Relaxed structures: Pbam Bi2Al4O9(100) on P21/m TiS3(10-1)

2 cells of Bi2Al4O9(100) on 3 of TiS3(10-1), with [011] along [111]; the film is strained by +3.5% and +2.4% in the plane and −2.2% along its normal. The learned potential PET-MAD placed the film on the substrate, for up to three pairs of terminations. DFT then relaxed up to 6 Å on each side of the interface, with the rest of the substrate held and the rest of the film rigid, and the same atoms of each slab alone.

The interface (40 Al, 20 Bi, 90 O, 90 S and 30 Ti atoms), relaxed in r2SCAN+rVV10:
270
Lattice="3.4028 9.5479 0 -10.2085 0 0 0 0 57.6" pbc="T T F"
S -5.953 6.166 7.057
S -2.551 6.166 7.057
S 0.852 6.166 7.057
S -5.958 2.989 7.238
S -2.555 2.989 7.238
S 0.847 2.989 7.238
S -4.253 8.893 7.377
S -0.85 8.893 7.377
S 2.553 8.893 7.377
Ti -7.657 4.705 7.907
Ti -4.254 4.705 7.907
Ti -0.851 4.705 7.907
Ti -5.956 7.973 8.929
Ti -2.553 7.973 8.929
Ti 0.85 7.973 8.929
S -7.655 0.204 9.227
S -4.253 0.204 9.227
S -0.85 0.204 9.227
S -5.954 3.477 9.234
S -2.551 3.477 9.234
S 0.852 3.477 9.234
S -7.655 6.388 9.727
S -4.252 6.388 9.727
S -0.849 6.388 9.727
S -5.955 8.185 11.595
S -2.552 8.185 11.595
S 0.851 8.185 11.595
S -7.656 1.445 11.982
S -4.253 1.445 11.982
S -0.851 1.445 11.982
S -5.955 4.786 11.972
S -2.552 4.786 11.972
S 0.851 4.786 11.972
Ti -7.656 6.562 12.31
Ti -4.254 6.562 12.31
Ti -0.851 6.562 12.31
Ti -9.358 0.463 13.512
Ti -5.955 0.463 13.512
Ti -2.552 0.463 13.512
S -7.656 2.239 13.85
S -4.253 2.239 13.85
S -0.851 2.239 13.85
S -5.955 5.58 13.84
S -2.552 5.58 13.84
S 0.851 5.58 13.84
S -4.254 8.388 14.227
S -0.851 8.388 14.227
S 2.552 8.388 14.227
S -9.358 0.649 16.159
S -5.955 0.649 16.159
S -2.552 0.649 16.159
S -7.656 3.457 16.546
S -4.253 3.457 16.546
S -0.851 3.457 16.546
S -5.955 6.798 16.536
S -2.552 6.798 16.536
S 0.851 6.798 16.536
Ti -4.253 8.574 16.874
Ti -0.851 8.574 16.874
Ti 2.552 8.574 16.874
Ti -5.955 2.474 18.077
Ti -2.552 2.474 18.077
Ti 0.851 2.474 18.077
S -7.656 4.25 18.414
S -4.254 4.25 18.414
S -0.851 4.25 18.414
S -5.955 7.592 18.404
S -2.552 7.592 18.404
S 0.851 7.592 18.404
S -7.656 0.852 18.791
S -4.253 0.852 18.791
S -0.851 0.852 18.791
S -5.955 2.661 20.723
S -2.552 2.661 20.723
S 0.851 2.661 20.723
S -7.656 5.469 21.11
S -4.254 5.469 21.11
S -0.851 5.469 21.11
S -5.955 8.81 21.1
S -2.552 8.81 21.1
S 0.851 8.81 21.1
Ti -7.656 1.038 21.438
Ti -4.253 1.038 21.438
Ti -0.851 1.038 21.438
Ti -5.955 4.486 22.641
Ti -2.552 4.486 22.641
Ti 0.851 4.486 22.641
S -9.358 0.056 22.968
S -5.955 0.056 22.968
S -2.552 0.056 22.968
S -7.656 6.262 22.978
S -4.253 6.262 22.978
S -0.851 6.262 22.978
S -7.658 2.857 23.364
S -4.251 2.856 23.363
S -0.851 2.858 23.366
S -5.952 4.679 25.222
S -2.557 4.684 25.237
S 0.847 4.683 25.228
S -5.958 1.31 25.745
S -0.857 7.597 25.701
S 2.55 7.594 25.689
S -9.359 1.316 25.781
S -2.547 1.312 25.786
S -4.242 7.65 25.77
Ti -7.659 3.092 26.038
Ti -4.255 3.083 26.04
Ti -0.85 3.102 26.052
Ti -5.958 6.381 27.04
Ti 0.836 6.383 27.045
Ti -2.543 6.374 27.073
S -9.364 2.206 27.618
S -5.962 2.157 27.6
S -2.55 2.198 27.629
S -0.861 8.132 27.679
S 2.56 8.118 27.67
S -4.262 8.061 27.784
S -7.664 4.927 27.91
S -4.257 4.896 27.89
S -0.843 4.929 27.937
Bi 0.979 9.118 30.649
Bi -5.852 4.213 30.652
O -4.421 5.325 31.673
O -4.007 0.145 31.766
O -1.076 0.573 31.837
O -2.651 2.91 32.027
O -7.082 5.169 32.011
O 1.399 7.618 32.03
O -6.046 7.77 31.985
O -5.355 2.838 32.125
Al -5.021 1.204 32.698
Al 1.778 6.048 32.716
Al -3.76 4 32.825
Al -5.518 6.353 32.886
Al 2.999 8.689 32.942
Al -2.076 1.618 33.06
O -6.456 0.443 33.238
O 0.433 5.118 33.203
O -3.842 1.746 34.008
O -5.156 4.734 34.008
O -2.507 4.761 33.975
O -7.336 6.789 34.01
O -4.283 7.234 33.977
O -5.941 9.509 34.036
O -0.858 2.469 34.09
Al -0.77 4.266 34.14
Al -4.204 9.036 34.131
O 1.627 9.483 34.096
Bi -6.98 3.413 34.336
Bi -0.196 8.22 34.368
Bi -3.624 5.834 35.475
Bi -0.192 1.027 35.559
O -8.617 2.277 35.714
O -1.825 7.055 35.704
Al -4.22 1.743 35.768
O -0.271 4.577 35.798
Al -7.645 6.556 35.765
O -3.684 9.332 35.798
O -5.908 2.37 35.891
O -7.641 4.763 35.913
O 0.867 7.15 35.917
O -0.838 9.51 35.978
Al -7.315 1.319 36.835
O -3.11 2.568 36.831
Al 1.099 3.819 36.817
Al -0.51 6.093 36.835
O -6.513 7.342 36.831
Al -2.304 8.593 36.817
O -8.74 0.381 37.781
O -0.276 2.792 37.759
O -1.934 5.154 37.781
O -3.679 7.566 37.759
O -5.926 0.583 37.869
O -7.764 2.875 37.927
Al -1.996 3.353 37.922
O 0.88 5.357 37.869
O -0.959 7.649 37.927
Al -5.399 8.127 37.922
Bi -5.997 4.145 38.083
Bi 0.809 8.919 38.083
Bi -9.4 1.757 39.336
Bi -2.594 6.531 39.336
O -0.959 0.484 39.49
Al -5.398 0.966 39.5
O -4.362 5.258 39.49
Al 1.407 5.74 39.5
O -5.34 2.769 39.638
O -2.519 2.972 39.556
O 1.466 7.543 39.638
O -5.922 7.746 39.556
O -3.679 0.404 39.657
O -7.082 5.178 39.657
O -6.515 0.183 40.59
Al -2.304 1.43 40.602
Al -3.915 3.705 40.585
O 0.29 4.957 40.59
Al -5.707 6.204 40.602
Al 2.89 8.479 40.585
O -0.882 2.371 41.543
O -2.54 4.733 41.524
O -4.285 7.145 41.543
O -5.943 9.507 41.524
O -3.701 2.164 41.629
O -7.103 6.938 41.629
Al -0.822 4.173 41.683
O -5.264 4.647 41.694
Al -4.225 8.947 41.683
O 1.542 9.421 41.694
Bi -7.03 3.382 41.845
Bi -0.225 8.156 41.845
Bi -0.222 0.995 43.099
Bi -3.625 5.769 43.099
Al -4.225 1.785 43.263
O -8.664 2.26 43.255
O -0.299 4.552 43.317
Al -7.627 6.559 43.263
O -1.859 7.034 43.255
O -3.702 9.326 43.317
O -5.942 2.349 43.419
O -7.684 4.757 43.403
O 0.863 7.123 43.419
O -0.879 9.531 43.403
Al 1.099 3.819 44.345
Al -2.304 8.593 44.345
Al -7.315 1.319 44.362
O -3.11 2.568 44.358
Al -0.51 6.093 44.362
O -6.513 7.342 44.358
O -8.769 0.374 45.283
O -0.28 2.76 45.255
O -1.963 5.148 45.283
O -3.682 7.534 45.255
O -5.939 0.577 45.38
Al -1.973 3.353 45.418
O 0.867 5.351 45.38
Al -5.376 8.127 45.418
O -7.798 2.864 45.462
O -0.993 7.638 45.462
Bi -6.026 4.121 45.649
Bi 0.78 8.895 45.649
Bi -9.427 1.732 46.839
Bi -2.621 6.506 46.839
Al -5.458 0.907 47.047
Al 1.348 5.681 47.047
O -1.04 0.427 47.13
O -5.383 2.708 47.144
O -4.443 5.201 47.13
O 1.423 7.482 47.144
O -3.719 0.422 47.154
O -2.266 3.121 47.172
O -7.122 5.196 47.154
O -5.669 7.895 47.172
O -6.658 0.035 47.964
O 0.148 4.809 47.964
Al -2.48 1.275 48.241
Al -4.196 3.594 48.229
Al -5.883 6.049 48.241
Al 2.609 8.368 48.229
Al -1.208 3.904 48.472
Al -4.611 8.678 48.472
O -9.293 0.092 49.179
O -3.623 2.236 49.167
O -0.811 2.37 49.219
O -2.487 4.866 49.179
O -7.026 7.01 49.167
O -4.214 7.144 49.219
O -5.257 4.648 49.395
O 1.549 9.422 49.395
Bi -0.434 0.836 50.534
Bi -3.837 5.61 50.534

The strained slab of Pbam Bi2Al4O9(100) alone (40 Al, 20 Bi and 90 O atoms), relaxed in r2SCAN+rVV10:
150
Lattice="3.4028 9.5479 0 -10.2085 0 0 0 0 33.6" pbc="T T F"
Bi -5.875 4.315 6.856
Bi 0.931 9.089 6.856
O -4.015 0.202 7.972
O -1.118 0.631 7.979
O -7.419 4.975 7.972
O -4.521 5.404 7.98
O -2.692 2.987 8.24
O -6.094 7.761 8.24
O -5.398 2.892 8.296
O 1.407 7.665 8.296
Al -5.046 1.261 8.892
Al 1.759 6.034 8.891
Al -3.811 4.039 9.074
Al 2.994 8.813 9.073
Al -2.109 1.675 9.237
Al -5.512 6.449 9.238
O -6.473 0.492 9.447
O 0.333 5.266 9.447
O -9.351 0.009 10.223
O -3.867 1.798 10.206
O -2.545 4.783 10.224
O -7.27 6.572 10.206
O -0.87 2.508 10.268
O -5.176 4.744 10.267
O -4.273 7.282 10.268
O 1.63 9.518 10.267
Al -0.804 4.312 10.355
Al -4.207 9.086 10.355
Bi -6.998 3.441 10.56
Bi -0.192 8.215 10.559
Bi -0.218 1.067 11.749
Bi -3.621 5.841 11.749
O -8.63 2.285 11.923
O -1.824 7.06 11.922
Al -4.229 1.754 11.974
O -0.281 4.58 12.015
Al -7.633 6.528 11.974
O -3.684 9.354 12.015
O -5.919 2.378 12.099
O 0.886 7.152 12.099
O -7.644 4.746 12.177
O -0.838 9.52 12.176
Al -7.319 1.327 13.047
O -3.114 2.576 13.043
Al 1.095 3.827 13.029
Al -0.514 6.101 13.047
O -6.517 7.35 13.043
Al -2.308 8.601 13.029
O -8.744 0.389 13.992
O -0.28 2.8 13.971
O -1.938 5.163 13.992
O -3.683 7.574 13.971
O -5.93 0.591 14.081
O -7.768 2.883 14.139
Al -2 3.361 14.134
O 0.876 5.365 14.081
O -0.963 7.657 14.139
Al -5.403 8.135 14.134
Bi -6.001 4.153 14.295
Bi 0.805 8.927 14.295
Bi -9.404 1.765 15.548
Bi -2.598 6.539 15.548
O -0.963 0.492 15.702
Al -5.403 0.974 15.712
O -4.366 5.266 15.702
Al 1.403 5.748 15.712
O -5.344 2.777 15.85
O -2.523 2.98 15.768
O 1.462 7.551 15.85
O -5.926 7.754 15.768
O -3.683 0.412 15.869
O -7.086 5.186 15.869
O -6.519 0.192 16.802
Al -2.308 1.438 16.814
Al -3.919 3.713 16.797
O 0.286 4.966 16.802
Al -5.711 6.212 16.814
Al 2.886 8.487 16.797
O -2.544 4.742 17.736
O -5.947 9.515 17.736
O -3.705 2.172 17.841
O -0.886 2.379 17.755
O -7.108 6.946 17.841
O -4.289 7.153 17.755
Al -0.827 4.181 17.895
O -5.268 4.655 17.906
Al -4.229 8.955 17.895
O 1.538 9.429 17.906
Bi -7.034 3.391 18.056
Bi -0.229 8.165 18.056
Bi -0.226 1.003 19.311
Bi -3.629 5.777 19.311
Al -4.229 1.794 19.475
O -8.668 2.268 19.467
O -0.303 4.56 19.529
Al -7.631 6.567 19.475
O -1.863 7.042 19.467
O -3.706 9.334 19.529
O -5.946 2.357 19.631
O -7.688 4.765 19.615
O 0.859 7.131 19.631
O -0.883 9.539 19.615
Al -7.319 1.327 20.574
O -3.114 2.576 20.57
Al 1.095 3.827 20.557
Al -0.514 6.101 20.574
O -6.517 7.35 20.57
Al -2.308 8.601 20.557
O -8.773 0.382 21.495
O -0.284 2.768 21.466
O -1.967 5.156 21.495
O -3.686 7.542 21.466
O -5.943 0.585 21.592
Al -1.977 3.362 21.63
O 0.863 5.359 21.592
Al -5.38 8.136 21.63
O -7.802 2.872 21.674
O -0.997 7.646 21.674
Bi -6.03 4.129 21.861
Bi 0.776 8.903 21.861
Bi -9.431 1.74 23.051
Bi -2.625 6.514 23.051
O -1.044 0.435 23.342
Al -5.462 0.915 23.259
O -4.447 5.209 23.342
Al 1.344 5.689 23.259
O -3.723 0.43 23.366
O -5.387 2.716 23.356
O -2.27 3.129 23.384
O -7.126 5.204 23.366
O 1.419 7.49 23.356
O -5.673 7.903 23.384
O -6.662 0.043 24.176
O 0.144 4.817 24.176
Al -4.2 3.602 24.441
Al 2.605 8.376 24.441
Al -2.485 1.284 24.453
Al -5.887 6.058 24.453
Al -1.213 3.912 24.683
Al -4.616 8.686 24.683
O -9.297 0.101 25.391
O -3.627 2.245 25.379
O -0.815 2.378 25.431
O -2.491 4.875 25.391
O -7.03 7.019 25.379
O -4.218 7.152 25.431
O -5.261 4.656 25.607
O 1.544 9.43 25.607
Bi -0.439 0.844 26.746
Bi -3.841 5.618 26.746
